Relaxed crystal structures

La3CuO6 (C2/m), no spin, relaxed in r2SCAN+U:
{"group": "C2/m", "cell": {"a": 12.664, "b": 3.897, "c": 6.569, "beta": 95.46}, "sites": [["La", "4i", 0.234, 0, 0.7508], ["La", "2d", 0, 0.5, 0.5], ["Cu", "2a", 0, 0, 0], ["O", "4i", 0.1478, 0, 0.0794], ["O", "4i", 0.9686, 0, 0.2688], ["O", "4i", 0.6814, 0, 0.5648]]}

CaLa2NiO6 (Cmc21), relaxed in r2SCAN+U:
{"group": "Cmc2_1", "cell": {"a": 9.518, "b": 11.779, "c": 5.444}, "sites": [["La", "8b", 0.1942, 0.113, 0.414], ["Ca", "4a", 0, 0.3957, 0.3662], ["Ni", "4a", 0, 0.1956, 0.9525], ["O", "8b", 0.1485, 0.263, 0.1201], ["O", "8b", 0.3402, 0.015, 0.1374], ["O", "4a", 0, 0.0507, 0.0841], ["O", "4a", 0, 0.2163, 0.621]]}

LaNi2O6 (P-31m), relaxed in r2SCAN+U:
{"group": "P-31m", "cell": {"a": 4.839, "c": 5.252}, "sites": [["La", "1a", 0, 0, 0], ["Ni", "2d", "1/3", "2/3", 0.5], ["O", "6k", 0.3753, 0, 0.3018]]}

La4Ni3O12 (R-3), no spin, relaxed in r2SCAN+U:
{"group": "R-3", "cell": {"a": 5.331, "c": 26.248}, "sites": [["La", "6c", 0, 0, 0.1283], ["La", "6c", 0, 0, 0.2901], ["Ni", "3a", 0, 0, 0], ["Ni", "6c", 0, 0, 0.4198], ["O", "18f", 0.1329, 0.3285, 0.0413], ["O", "18f", 0.19, 0.3374, 0.4542]]}

La2MgNiO6 (R-3), relaxed in PBE+U:
{"group": "R-3", "cell": {"a": 5.544, "c": 13.245}, "sites": [["La", "6c", 0, 0, 0.2487], ["Ni", "3a", 0, 0, 0], ["Mg", "3b", 0, 0, 0.5], ["O", "18f", 0.0986, 0.3178, 0.0814]]}
